Relaxed structures: amorphous SiO2/HfO2 with an oxide layer of 75% Ag and 25% Eu

Each slab has the added oxide between SiO2 below and HfO2 above. Learned potentials melted, quenched and relaxed it. DFT then relaxed only its middle, for up to 12 steps.

A slab (Ag6Eu2Hf24O102Si24), relaxed in r2SCAN:
158
Lattice="10.5 0 0 0 10.5 0 0 0 29" pbc="T T F"
O 0.8 4.905 5.409
O 2.121 7.28 5.393
O 3.674 9.359 5.698
O 4.831 1.484 5.803
O 0.813 2.128 5.755
O 10.127 7.461 5.764
O 3.021 3.514 5.87
Si 0.868 6.426 5.977
O 6.137 9.443 6.034
Si 1.425 3.586 6.158
O 0.05 10.174 6.167
Si 4.831 10.38 6.277
Si 3.241 7.932 6.365
O 5.405 4.219 6.543
O 4.287 6.705 6.549
Si 4.372 2.923 6.558
Si 9.913 8.779 6.718
O 6.742 6.724 6.786
Si 0.687 0.964 6.904
O 8.355 8.876 6.948
Si 6.857 8.357 7.03
Si 5.452 5.758 7.156
O 2.126 0.716 7.647
O 1.055 6.288 7.596
O 1.073 3.748 7.733
O 2.691 8.242 7.882
O 4.603 10.493 7.869
O 10.264 1.556 8.128
O 4.023 2.496 8.101
O 0.096 8.623 8.18
Si 3.498 0.993 8.499
Si 1.317 7.613 8.485
O 6.269 8.581 8.515
O 5.309 5.519 8.763
Si 0.381 2.865 8.887
O 9.695 3.805 9.503
O 7.027 0.359 9.825
Si 6.504 9.308 9.941
O 1.357 7.196 10.018
O 3.346 0.742 10.073
O 1.271 2.42 10.159
Si 4.898 5.775 10.286
O 3.995 7.111 10.321
O 5.079 9.41 10.681
O 3.869 4.62 10.817
O 7.793 2.63 10.855
Si 9.004 3.714 10.961
Si 2.581 7.441 11.035
O 7.489 8.554 10.99
Si 3.715 10.092 11.138
Si 7.496 1.083 11.207
O 6.101 5.835 11.36
O 2.552 9.009 11.363
O 8.555 5.175 11.463
Si 1.026 2.521 11.787
O 9.991 3.006 12.023
O 8.432 0.075 12.055
Si 3.002 4.888 12.179
O 2.388 6.397 12.247
O 6.231 1.29 12.26
O 1.869 3.805 12.297
Si 7.376 5.813 12.398
O 4.01 0.189 12.613
O 1.367 1.238 12.639
Ag 5.563 3.302 12.628
Si 7.851 8.995 12.601
O 7.649 7.275 13.041
Si 5.479 0.314 13.345
O 4.078 4.749 13.375
O 6.367 9.45 13.394
O 7.185 4.777 13.657
O 8.791 9.126 14.008
Eu 2.615 1.005 14.438
Ag 9.939 0.412 14.63
O 5.066 0.987 14.711
O 2.487 9.319 14.751
Si 3.715 4.574 15.007
Ag 10.364 8.106 15.017
O 2.728 3.315 15.085
O 3.317 6.064 15.422
Eu 7.006 8.256 15.504
O 5.176 4.115 15.609
Hf 7.101 4.199 15.628
O 0.946 1.292 16.003
O 7.977 2.407 16.071
Ag 0.742 3.671 16.142
O 7.702 6.122 16.117
Hf 3.023 8.02 16.055
O 4.994 8.229 16.131
O 1.073 7.2 16.445
Ag 4.73 1.295 16.819
O 7.16 9.769 17.273
O 2.499 9.635 17.54
Hf 8.069 1.08 17.567
Ag 4.869 5.852 17.583
O 6.838 4.344 17.704
O 2.438 4.65 17.731
O 9.928 4.957 17.824
O 9.884 0.084 17.931
Hf 1.401 0.817 17.856
Hf 8.062 6.063 18.121
Hf 1.204 6.216 18.112
O 3.163 1.815 18.25
O 3.131 7.188 18.214
O 9.273 7.606 18.246
O 6.274 1.503 18.53
O 6.581 7.279 18.745
O 0.889 2.389 19.08
O 8.504 2.368 19.059
Hf 6.425 9.164 19.11
Hf 2.784 3.483 19.23
Hf 2.788 8.765 19.335
Hf 9.973 9.071 19.329
Hf 6.529 3.287 19.352
Hf 9.953 3.676 19.403
O 1.025 7.681 19.516
O 4.691 4.169 19.702
O 4.613 9.675 19.755
O 1.235 10.169 19.8
O 1.148 4.842 19.899
O 8.127 4.831 19.854
O 8.135 9.899 19.859
O 2.902 3.541 21.462
O 6.4 3.542 21.464
O 9.901 3.537 21.466
O 2.902 8.789 21.478
O 6.4 8.79 21.478
O 9.901 8.786 21.476
O 2.902 0.815 21.665
O 6.405 0.815 21.667
O 9.902 0.809 21.67
O 2.901 6.067 21.663
O 6.407 6.067 21.668
O 9.904 6.065 21.663
Hf 1.152 4.952 21.948
Hf 4.653 4.955 21.948
Hf 8.154 4.953 21.951
Hf 1.153 10.2 21.961
Hf 4.652 10.202 21.961
Hf 8.151 10.2 21.963
Hf 2.903 2.291 23.047
Hf 6.403 2.29 23.048
Hf 9.903 2.286 23.05
Hf 2.903 7.534 23.057
Hf 6.404 7.536 23.059
Hf 9.904 7.533 23.057
O 1.155 3.581 23.419
O 4.649 3.583 23.419
O 8.148 3.579 23.421
O 1.153 8.828 23.433
O 4.651 8.828 23.433
O 8.148 8.827 23.434
O 1.153 1.143 23.48
O 4.653 1.144 23.478
O 8.153 1.141 23.483
O 1.152 6.387 23.479
O 4.652 6.388 23.477
O 8.158 6.386 23.481

A slab (Ag6Eu2Hf24O102Si24), relaxed in r2SCAN:
158
Lattice="10.5 0 0 0 10.5 0 0 0 29" pbc="T T F"
O 8.537 1.519 5.381
O 7.627 9.33 5.417
O 7.318 6.586 5.483
O 9.685 7.836 5.613
O 0.241 3.421 5.723
O 8.149 4.062 5.656
O 1.026 5.926 5.887
Si 9.214 2.897 6.04
O 5.529 4.662 6.028
Si 8.112 7.9 6.047
Si 7.677 0.293 6.112
Si 7.079 5.138 6.217
O 2.837 4.144 6.275
O 6.146 0.677 6.545
Si 1.261 4.443 6.525
Si 0.442 7.311 6.466
O 1.574 8.473 6.731
Si 4.309 4.074 6.953
O 4.557 2.524 7.266
O 8.451 0.153 7.529
O 9.367 2.627 7.638
O 7.882 7.853 7.668
O 7.405 5.312 7.809
Si 5.653 1.527 7.864
O 10.353 6.924 7.916
O 3.285 7.091 8.029
O 0.984 4.418 8.144
Si 2.449 8.462 8.115
Si 8.473 1.536 8.398
O 4.376 4.827 8.388
O 7.002 2.208 8.467
O 3.362 9.729 8.463
Si 7.291 6.694 8.657
O 5.745 7.101 8.806
Si 4.351 6.326 8.964
O 5.228 0.674 9.154
Si 0.321 7.361 9.431
O 1.437 8.497 9.356
Si 0.811 4.468 9.748
Si 3.917 10.456 9.786
O 9.003 1.217 9.877
O 0.987 6.044 10.086
O 7.925 6.392 10.087
O 1.907 3.41 10.245
Ag 6.582 3.717 10.224
O 3.017 1.147 10.344
O 9.698 8.084 10.325
O 3.867 6.249 10.481
O 9.989 4.102 10.697
O 4.043 9.39 10.969
Si 2.027 2.083 11.159
Si 8.729 7.188 11.257
Si 9.546 1.012 11.4
O 0.662 1.236 11.394
O 5.979 5.139 11.663
Si 4.652 5.997 11.897
O 6.331 9.842 11.855
O 9.015 10.136 12.068
Si 10.089 4.731 12.247
O 9.644 6.252 12.156
O 7.832 7.902 12.341
Si 4.922 9.116 12.321
O 8.912 2.106 12.37
O 2.721 2.636 12.543
O 4.96 7.489 12.484
O 1.115 4.649 12.68
Si 7.659 9.483 12.726
O 3.616 5.211 12.877
Si 2.509 4.13 13.293
O 9.187 4.212 13.498
Ag 7.124 5.361 13.681
O 4.489 9.757 13.723
Si 9.119 2.596 13.918
Ag 3.94 1.443 14.102
O 7.339 9.625 14.272
O 0.003 2.211 14.635
O 7.818 2.249 14.734
O 2.396 3.871 14.861
O 5.627 4.294 14.976
Ag 5.052 6.25 15.338
Ag 2.652 9.468 15.509
Hf 5.856 9.71 15.702
O 5.401 1.179 15.947
Hf 6.448 2.928 16.011
O 4.513 8.189 15.967
Hf 1.385 2.631 16.067
O 2.515 1.059 16.189
O 7.221 9.371 17.015
O 7.806 3.378 17.37
Ag 9.171 1.104 17.543
O 0.116 3.2 17.56
O 7.899 6.213 17.646
O 0.112 9.87 17.585
O 5.205 3.118 17.729
O 2.676 3.172 17.657
O 4.619 9.977 17.729
O 10.494 6.277 17.812
O 2.727 6.371 17.802
Eu 9.106 8.145 17.792
Hf 3.946 1.385 17.885
O 5.221 6.29 17.872
Hf 4.019 7.982 18.042
Hf 9.126 4.732 18.179
Hf 3.855 4.761 18.321
O 2.357 1.086 19.053
O 2.358 8.464 19.071
O 7.645 1.385 19.186
Eu 6.523 9.993 19.21
Hf 6.648 6.438 19.337
Hf 1.271 6.538 19.299
Hf 1.013 10.015 19.328
Hf 1.212 2.941 19.375
Hf 6.579 2.97 19.377
O 7.716 8.107 19.48
O 5.024 1.421 19.672
O 2.387 4.704 19.674
O 7.731 4.663 19.665
O 5.09 8.062 19.733
O 10.39 4.61 19.806
O 5.141 4.68 19.847
O 10.454 8.193 19.794
O -0.001 1.301 19.856
O 6.302 2.963 21.443
O 6.3 6.467 21.446
O 6.299 9.974 21.442
O 1.054 2.958 21.464
O 1.053 6.463 21.467
O 1.054 9.965 21.465
O 3.773 2.966 21.647
O 3.77 6.467 21.643
O 3.77 9.967 21.645
O 9.027 9.963 21.649
O 9.027 2.96 21.651
O 9.027 6.464 21.654
Hf 4.89 1.217 21.926
Hf 10.145 1.212 21.946
Hf 4.888 4.717 21.927
Hf 10.142 4.712 21.949
Hf 4.887 8.218 21.925
Hf 10.143 8.215 21.948
Hf 2.309 2.963 23.046
Hf 7.55 2.961 23.032
Hf 2.309 6.464 23.046
Hf 7.55 6.465 23.033
Hf 2.309 9.964 23.047
Hf 7.55 9.965 23.031
O 1.014 1.216 23.423
O 6.257 1.221 23.403
O 1.012 4.714 23.423
O 6.257 4.718 23.4
O 1.013 8.216 23.423
O 6.257 8.224 23.396
O 3.458 1.213 23.463
O 8.7 1.211 23.465
O 3.456 4.716 23.461
O 8.696 4.711 23.464
O 3.457 8.214 23.462
O 8.697 8.215 23.466

A slab (Ag6Eu2Hf24O102Si24), relaxed in r2SCAN:
158
Lattice="10.5 0 0 0 10.5 0 0 0 29" pbc="T T F"
O 0.289 7.352 5.429
O 8.168 8.371 5.428
O 7.539 0.433 5.587
O 8.546 5.795 5.637
O 2.95 8.216 5.634
O 5.524 9.154 5.559
O 7.878 3.098 5.963
Si 9.219 7.242 5.962
Si 7.068 9.426 6.029
O 3.415 0.221 6.29
O 10.325 4.081 6.334
Si 4.06 9.236 6.288
O 9.895 1.526 6.356
Si 1.636 7.568 6.355
Si 8.265 1.59 6.464
O 1.94 2.366 6.482
Si 8.732 4.411 6.455
Si 0.412 2.685 6.899
O 2.099 6.208 7.128
Si 2.875 1.327 7.333
O 1.203 8.597 7.545
O 9.375 7.399 7.579
O 7.112 9.356 7.661
O 4.313 8.902 7.84
O 7.849 1.303 8.043
O 4.19 2.051 7.979
O 8.316 4.594 7.999
Si 10.303 8.498 8.343
O 9.588 9.929 8.293
O 1.874 0.763 8.523
O 0.317 2.795 8.528
O 5.764 4.244 8.528
O 3.12 4.274 8.553
Si 2.657 5.803 8.603
Si 8.041 10.284 8.629
Si 4.426 3.384 8.882
Si 7.206 4.555 9.141
O 3.954 6.67 9.059
Si 3.983 8.28 9.309
O 1.257 5.773 9.41
Si 1.17 1.851 9.604
O 7.024 6.034 9.848
O 0.048 8.248 9.911
O 2.583 8.62 10.111
O 7.738 10.21 10.194
O 7.613 3.531 10.283
O 4.852 2.866 10.383
O 5.106 8.699 10.386
O 2.461 2.328 10.55
O 0.126 1.532 10.831
Si 0.459 5.606 10.804
O 9.433 6.117 10.858
Si 1.27 8.233 10.985
Si 7.886 6.42 11.137
O 0.358 4.063 11.164
O 3.979 0.348 11.303
Si 3.853 1.957 11.333
O 7.69 7.948 11.565
O 1.332 6.72 11.658
Si 7.684 9.558 11.674
Si 4.762 9.486 11.794
Si 10.374 2.715 11.973
Eu 6.864 3.23 12.177
O 0.863 9.177 12.217
O 6.254 10.014 12.319
O 7.496 5.528 12.495
O 8.895 2.652 12.595
O 8.899 10.048 12.613
O 4.55 2.438 12.739
O 3.98 8.644 12.889
O 0.978 2.775 13.214
Si 10.169 9.298 13.353
Ag 3.215 6.743 13.502
O 10.438 5.133 13.694
O 9.547 7.879 13.853
Hf 8.826 6.085 13.999
Ag 4.768 0.96 14.21
Si 1.121 4.131 14.188
O 2.563 4.839 14.201
O 0.329 10.052 14.59
Ag 2.497 9.93 14.861
Ag 0.424 1.506 15.416
Ag 3.154 2.625 15.531
O 8.121 5.417 15.617
O 0.748 3.685 15.718
O 4.598 10.118 15.729
Ag 4.233 7.848 15.847
Eu 1.357 5.186 17.385
O 3.242 6.514 17.448
O 3.278 3.874 17.469
O 6.346 3.994 17.548
O 2.764 9.156 17.513
O 2.906 1.165 17.581
O 6.511 1.184 17.592
O 9.945 1.179 17.614
Hf 7.99 5.338 17.637
O 9.847 6.28 17.568
O 6.315 6.523 17.585
O 6.58 9.226 17.56
O 9.941 9.171 17.596
Hf 4.763 10.405 17.738
Hf 1.177 10.312 18.014
Hf 8.227 10.336 18.027
Hf 4.747 5.133 18.064
O 8.482 3.673 18.746
O 1.126 3.58 18.9
Hf 2.998 2.546 19.048
Hf 6.472 2.56 19.022
Hf 10.006 2.465 19.146
Hf 9.965 7.684 19.06
Hf 2.924 7.796 19.072
Hf 6.444 7.866 19.105
O 4.673 8.951 19.187
O 1.17 8.93 19.436
O 8.233 8.937 19.44
O 4.722 1.196 19.457
O 4.737 3.694 19.488
O 1.269 6.44 19.454
O 8.129 6.416 19.483
O 1.235 1.131 19.581
O 8.196 1.194 19.575
O 4.689 6.451 19.609
O 2.962 2.325 21.2
O 6.459 2.322 21.199
O 9.962 2.32 21.199
O 2.955 7.573 21.195
O 6.462 7.571 21.197
O 9.964 7.57 21.197
O 2.96 5.047 21.39
O 6.462 5.045 21.39
O 9.961 5.042 21.386
O 2.962 10.299 21.391
O 6.461 10.295 21.389
O 9.962 10.294 21.388
Hf 1.212 0.915 21.682
Hf 4.712 0.915 21.683
Hf 8.212 0.912 21.681
Hf 1.21 6.164 21.679
Hf 4.711 6.162 21.678
Hf 8.213 6.162 21.679
Hf 2.961 3.579 22.783
Hf 6.461 3.577 22.782
Hf 9.961 3.578 22.781
Hf 2.96 8.827 22.779
Hf 6.461 8.828 22.779
Hf 9.961 8.827 22.78
O 4.707 7.537 23.146
O 8.213 7.536 23.149
O 1.212 2.287 23.154
O 4.712 2.288 23.155
O 8.211 2.286 23.151
O 1.209 4.729 23.208
O 4.71 4.729 23.208
O 8.213 4.728 23.209
O 1.211 7.536 23.153
O 1.21 9.978 23.209
O 4.712 9.977 23.208
O 8.21 9.977 23.208

A slab (Ag6Eu2Hf24O102Si24), relaxed in r2SCAN:
158
Lattice="10.5 0 0 0 10.5 0 0 0 29" pbc="T T F"
O 8.62 4.161 5.439
O 5.714 4.137 5.632
O 0.747 5.16 5.597
O 2.702 7.331 5.725
O 5.277 7.773 5.911
O 7.341 6.293 6.048
O 3.892 2.138 6.059
Si 7.195 4.681 6.11
O 3.81 9.864 6.236
Si 10.064 4.243 6.259
O 3.202 4.806 6.348
Si 2.022 5.938 6.314
Si 4.367 3.67 6.482
Si 3.845 8.242 6.479
O 0.061 2.708 6.608
O 7.486 8.92 6.697
Si 6.628 7.547 6.765
O 9.301 0.423 6.878
Si 3.911 0.792 7.017
Si 8.727 9.537 7.529
O 7.202 4.192 7.647
O 9.757 8.275 7.611
Si 9.943 1.676 7.732
O 9.688 4.899 7.71
O 1.394 6.51 7.697
O 2.667 0.768 8.028
O 5.21 1.019 8.013
O 4.679 3.568 8.071
O 3.847 7.892 8.083
O 6.277 7.185 8.332
Si 0.535 7.675 8.417
Si 8.517 4.153 8.567
O 8.979 2.593 8.684
O 1.433 8.998 8.661
O 0.371 0.977 8.864
Si 5.148 2.332 9
O 8.257 10.079 8.979
Si 1.675 0.043 9.065
Si 4.896 7.31 9.19
O 6.513 2.691 9.802
O 8.244 5.069 9.834
O 4.123 6.014 9.848
O 0.02 7.095 9.84
O 4.068 2.068 10.159
O 5.314 8.163 10.512
O 2.197 0.089 10.573
Si 8.395 10.116 10.613
O 1.786 5.727 11.245
O 7.662 8.828 11.224
O 9.898 9.903 11.211
O 7.825 0.999 11.266
Si 7.02 2.394 11.326
Si 3.436 5.655 11.308
Si 0.404 6.563 11.31
Si 8.143 5.228 11.425
O 0.633 2.063 11.632
Si 4.161 2.561 11.699
O 3.82 4.125 11.715
Si 6.416 7.932 11.709
O 6.99 6.339 11.8
Si 1.763 0.987 11.852
O 7.84 3.686 11.906
O 9.642 5.687 11.911
O 5.673 2.264 12.251
O 0.602 7.825 12.325
O 3.119 1.637 12.506
O 4.005 6.591 12.459
Si 10.492 9.318 12.618
O 1.332 10.271 12.931
Ag 0.352 3.416 13.111
O 5.981 8.366 13.193
Ag 3.018 8.53 13.232
O 9.602 9.386 13.934
Eu 5.354 6.178 14.281
O 7.286 4.902 14.547
Ag 1.455 1.338 14.706
O 0.165 4.664 14.782
O 3.699 4.797 14.883
Ag 8.291 8.092 14.902
O 3.78 0.534 15.129
Eu 5.518 9.779 15.118
O 4.067 7.923 15.213
Ag 5.164 3.042 15.378
Hf 8.802 4.376 15.533
Hf 1.967 4.563 15.748
O 6.481 1.22 15.935
O 8.787 2.5 16.034
O 6.659 7.348 15.963
Ag 10.366 9.828 16.089
O 2.348 2.651 16.241
O 1.77 6.583 16.395
Si 7.711 1.601 16.916
Hf 3.19 7.947 16.942
Hf 3.347 0.989 17.033
O 2.039 9.682 17.023
O 5.374 4.869 17.288
O 8.518 5.265 17.325
O 4.672 9.75 17.278
O 8.422 0.185 17.377
O 1.064 4.521 17.608
Hf 6.58 6.391 17.685
O 9.692 8.056 17.91
O 4.508 2.143 18.128
Hf 0.459 6.533 18.075
O 7.371 2.623 18.185
O 4.676 7.328 18.181
O 1.847 1.308 18.505
O 1.855 7.736 18.737
Hf 5.069 3.802 18.924
O 7.042 7.963 18.882
Hf 8.517 9.401 18.944
Hf 1.554 9.76 19.044
Hf 1.511 3.199 19.059
Hf 8.65 3.968 19.066
Hf 5.27 9.111 19.095
O 10.136 2.748 19.25
O 3.258 4.45 19.424
O 6.811 5.021 19.504
O 10.162 5.426 19.563
O 3.446 10.075 19.582
O 10.227 10.273 19.599
O 6.772 10.373 19.555
O 1.543 3.848 21.169
O 8.55 3.848 21.169
O 5.042 3.853 21.167
O 1.546 9.097 21.177
O 5.045 9.101 21.175
O 8.554 9.096 21.178
O 1.542 1.125 21.372
O 5.044 1.127 21.366
O 8.546 1.123 21.371
O 1.545 6.375 21.37
O 5.046 6.379 21.362
O 8.547 6.376 21.367
Hf 6.795 5.266 21.65
Hf 3.292 0.013 21.659
Hf 6.794 0.014 21.659
Hf 10.296 0.011 21.663
Hf 3.296 5.265 21.651
Hf 10.296 5.263 21.655
Hf 1.543 2.602 22.757
Hf 5.043 2.603 22.751
Hf 8.544 2.6 22.755
Hf 1.546 7.848 22.761
Hf 5.047 7.849 22.757
Hf 8.549 7.847 22.76
O 3.293 3.898 23.125
O 6.792 3.897 23.121
O 10.293 3.896 23.131
O 3.294 9.145 23.133
O 6.797 9.145 23.131
O 10.299 9.143 23.14
O 3.294 1.457 23.181
O 6.792 1.456 23.179
O 10.292 1.455 23.185
O 3.299 6.702 23.179
O 6.796 6.703 23.178
O 10.295 6.701 23.183

A slab (Ag6Eu2Hf24O102Si24), relaxed in r2SCAN:
158
Lattice="10.5 0 0 0 10.5 0 0 0 29" pbc="T T F"
O 6.755 5.609 5.423
O 3.919 6.022 5.413
O 9.316 6.219 5.43
O 10.026 8.776 5.429
O 8.464 3.611 5.597
O 1.366 6.71 5.596
O 8.96 0.891 5.812
Si 8.218 5.173 5.996
Si 10.4 7.28 5.997
O 2.693 2.35 6.11
Si 5.292 5.45 6.096
O 5.055 3.831 6.164
O 0.951 0.298 6.277
Si 9.948 10.167 6.28
Si 2.692 6.386 6.447
Si 8.991 2.382 6.516
O 4.995 1.237 6.804
Si 4.161 2.634 6.782
O 0.071 2.704 6.789
Si 1.38 1.749 6.875
O 3.12 7.67 7.341
O 5.299 9.043 7.415
O 2.547 5.173 7.54
O 5.401 6.365 7.463
O 8.339 5.241 7.615
O 10.437 7.407 7.628
O 9.418 9.768 7.778
Si 5.199 0.071 7.93
O 8.08 2.36 7.87
Si 4.609 7.704 7.998
O 3.86 3.095 8.304
O 1.715 1.569 8.439
O 6.625 0.3 8.638
Si 9.597 8.398 8.628
O 3.906 0.121 8.909
Si 3.162 4.442 8.868
O 8.208 7.57 8.897
Si 7.594 1.476 9.135
Si 8.342 5.941 9.056
Si 2.579 0.769 9.584
O 4.741 7.754 9.6
O 4.301 5.217 9.71
O 8.916 0.985 9.937
O 1.973 4.155 9.931
O 10.48 8.626 9.915
O 7.152 5.298 9.951
O 9.597 5.903 10.095
O 6.7 2.259 10.264
O 1.789 10.12 10.375
Si 4.451 6.538 10.623
O 2.868 1.883 10.729
O 0.257 2.564 11.091
Si 1.817 3.089 11.168
Si 0.586 9.369 11.223
Si 9.646 1.436 11.322
O 3.057 6.82 11.31
Si 6.933 5.41 11.556
Si 9.636 6.572 11.611
O 5.64 6.374 11.728
Si 6.862 2.407 11.859
O 10.299 0.103 11.97
O 0.616 6.045 12.009
O 9.491 8.13 12.025
O 6.641 3.981 12.241
O 8.423 2.001 12.277
O 8.285 5.907 12.355
Si 1.907 6.924 12.39
O 1.477 8.528 12.373
O 2.205 3.509 12.661
O 5.999 1.68 12.999
Ag 4.054 2.578 13.03
O 2.511 6.484 13.803
Ag 8.429 8.53 13.882
Ag 1.399 9.62 14.419
Ag 0.436 2.542 14.668
O 0.024 6.675 14.666
Eu 7.444 2.496 14.817
O 9.158 3.769 14.775
Si 1.532 6.282 15.089
Ag 4.126 4.411 15.237
Eu 8.687 5.801 15.337
Ag 9.553 0.146 15.608
O 6.373 4.265 15.663
O 1.788 4.765 15.694
O 7.421 7.808 15.694
O 7.416 0.485 15.846
O 1.293 0.777 15.795
O 2.09 7.379 16.13
O 5.242 2.332 17.444
O 7.732 2.619 17.435
O 10.344 5.942 17.41
O 5.2 6.103 17.445
Hf 6.571 7.638 17.42
O 10.466 2.497 17.538
O 7.737 5.832 17.463
O 5.581 9.476 17.549
Hf 6.597 0.792 17.601
Hf 1.125 4.252 17.575
O 0.101 9.44 17.584
O 2.609 9.553 17.594
Hf 6.47 4.223 17.682
Hf 1.422 0.792 17.798
O 2.474 2.759 17.929
Hf 1.467 7.834 17.918
O 2.34 5.614 18.38
O 8.11 7.954 18.733
O 8.134 0.567 18.891
Hf 9.134 2.523 18.996
Hf 9.141 5.962 19.006
Hf 4.075 9.511 19.016
Hf 4.059 2.333 19.073
Hf 4.081 6.157 19.11
Hf 9.358 9.469 19.116
O 2.904 0.713 19.303
O 7.97 4.238 19.3
O 2.918 7.841 19.32
O 5.074 4.235 19.39
O 0.116 0.751 19.507
O 5.412 0.756 19.509
O 0.031 4.261 19.46
O 0.06 7.679 19.538
O 5.409 7.743 19.513
O 4.186 2.493 21.161
O 9.436 2.498 21.159
O 4.19 5.993 21.162
O 9.439 5.999 21.16
O 4.192 9.498 21.164
O 9.443 9.491 21.162
O 1.461 2.492 21.355
O 6.71 2.494 21.358
O 1.465 5.993 21.357
O 6.714 5.994 21.355
O 1.47 9.492 21.355
O 6.717 9.492 21.357
Hf 0.349 0.741 21.642
Hf 5.598 0.742 21.646
Hf 0.347 4.243 21.642
Hf 5.596 4.244 21.645
Hf 0.349 7.744 21.645
Hf 5.6 7.743 21.646
Hf 2.932 2.491 22.744
Hf 8.181 2.494 22.743
Hf 2.932 5.991 22.745
Hf 8.184 5.993 22.745
Hf 2.936 9.492 22.747
Hf 8.186 9.492 22.745
O 4.227 0.744 23.119
O 9.476 0.745 23.11
O 4.223 4.242 23.114
O 9.474 4.246 23.111
O 4.227 7.74 23.115
O 9.478 7.743 23.117
O 1.785 0.741 23.171
O 7.036 0.742 23.172
O 1.783 4.241 23.171
O 7.033 4.245 23.172
O 1.786 7.743 23.175
O 7.037 7.743 23.174

A slab (Ag6Eu2Hf24O102Si24), relaxed in r2SCAN:
158
Lattice="10.5 0 0 0 10.5 0 0 0 29" pbc="T T F"
O 10.09 9.16 5.327
O 9.346 1.275 5.411
O 10.116 6.56 5.397
O 9.196 4.045 5.543
O 2.081 8.043 5.637
Si 0.441 7.893 5.909
O 7.469 5.895 6.077
Si 9.2 10.285 6.103
Si 9.087 5.543 6.188
O 4.703 9.292 6.227
O 7.614 9.796 6.199
Si 9.341 2.633 6.332
O 5.853 1.203 6.393
O 4.55 5.86 6.384
Si 3.198 8.731 6.709
Si 6.062 10.117 6.739
O 5.995 3.833 6.854
Si 6.083 5.442 6.851
O 0.166 2.857 7.234
Si 6.465 2.39 7.336
O 8.076 2.392 7.312
O 2.293 9.936 7.303
O 0.282 7.858 7.55
O 10.027 10.475 7.508
Si 3.392 6.002 7.585
O 1.754 5.787 7.652
O 9.614 5.577 7.765
O 3.493 7.612 7.862
Si 1.002 10.329 8.203
O 6.267 6.156 8.293
Si 0.398 6.431 8.36
O 6.15 9.936 8.355
O 3.85 4.76 8.555
O 1.461 1.271 8.784
Si 0.568 2.601 8.776
O 6.029 2.026 8.854
O 1.464 3.789 9.371
Si 6.287 0.559 9.517
O 9.707 2.454 9.64
O 0.809 9.483 9.553
Si 2.998 4.07 9.802
Si 6.821 5.942 9.823
O 0.304 6.567 9.934
O 7.154 4.362 10.146
O 8.175 6.782 10.102
O 7.755 0.639 10.203
O 3.65 2.672 10.269
O 5.089 0.397 10.591
Si 8.982 1.553 10.757
Si 9.56 6.996 10.918
O 5.739 6.372 10.983
O 2.897 5.069 11.073
Si 0.356 9.67 11.095
Si 4.525 1.759 11.274
O 9.691 8.546 11.308
O 10.079 0.594 11.421
Si 7.062 3.612 11.591
O 5.806 2.637 11.708
O 8.389 2.661 11.857
O 1.597 9.54 12.059
O 9.7 6.084 12.235
O 3.755 1.367 12.627
Si 5.815 6.049 12.596
O 6.836 4.74 12.739
Si 2.827 5.087 12.691
O 4.318 5.601 13.153
O 2.594 3.609 13.308
O 1.644 6.007 13.282
O 6.376 7.177 13.56
Si 0.027 6.261 13.661
Si 3.317 2.276 13.907
Ag 9.506 3.215 14.027
O 0.008 7.764 14.207
Eu 1.619 9.252 14.166
O 2.204 1.338 14.644
O 9.836 5.268 14.718
Ag 4.963 8.287 14.68
O 4.516 2.65 14.911
Ag 7.885 6.393 15.183
Ag 8.732 9.076 15.216
O 0.061 10.302 15.401
Ag 5.249 4.705 15.471
O 3.335 9.186 15.597
Ag 4.942 0.637 15.826
O 6.841 8.476 16.143
Hf 1.031 1.265 16.219
O 10.461 2.873 16.233
O 2.271 2.124 17.652
O 1.376 7.647 17.846
Eu 3.251 9.008 17.772
O 1.351 10.346 17.836
O 5.127 4.972 17.879
O 8.506 4.992 17.91
O 5.322 10.124 17.925
O 5.193 2.445 17.972
O 8.438 2.504 17.962
Hf 10.177 3.766 18.001
O 1.642 4.719 18.033
O 8.809 7.729 17.97
Hf 7.116 9.02 17.968
O 8.757 10.269 17.989
Hf 3.452 3.592 18.355
Hf 6.85 3.612 18.42
Hf 10.382 8.884 18.422
O 3.515 7.316 19.209
O 6.646 7.44 19.192
O 0.021 2.237 19.309
Hf 1.609 6.286 19.358
Hf 8.649 6.343 19.431
Hf 5.187 0.978 19.475
Hf 1.746 1.094 19.48
Hf 8.653 1.116 19.469
Hf 5.109 6.224 19.509
O 10.294 4.987 19.82
O 3.366 10.251 19.835
O 6.864 2.231 19.858
O 3.431 2.28 19.854
O 3.408 4.919 19.943
O 6.891 4.963 19.949
O 10.408 7.472 19.873
O 6.954 10.228 19.911
O 10.431 10.253 19.975
O 1.641 0.87 21.572
O 5.152 0.865 21.576
O 8.652 0.869 21.574
O 1.636 6.118 21.569
O 5.152 6.115 21.571
O 8.64 6.12 21.572
O 1.641 3.594 21.763
O 5.144 3.589 21.76
O 8.642 3.593 21.765
O 1.647 8.845 21.758
O 5.149 8.842 21.764
O 8.648 8.843 21.769
Hf 3.393 4.708 22.05
Hf 6.893 4.712 22.055
Hf 10.39 4.713 22.053
Hf 3.397 9.96 22.055
Hf 6.9 9.96 22.058
Hf 10.397 9.964 22.056
Hf 1.643 7.378 23.149
Hf 1.642 2.127 23.154
Hf 5.145 2.127 23.155
Hf 8.644 2.127 23.155
Hf 5.146 7.374 23.152
Hf 8.646 7.375 23.156
O 3.394 0.836 23.523
O 6.901 0.837 23.527
O 10.397 0.836 23.529
O 3.394 6.085 23.515
O 6.895 6.085 23.528
O 10.391 6.086 23.524
O 3.393 3.276 23.58
O 6.89 3.278 23.584
O 10.392 3.279 23.582
O 3.394 8.525 23.581
O 6.894 8.527 23.586
O 10.4 8.528 23.582
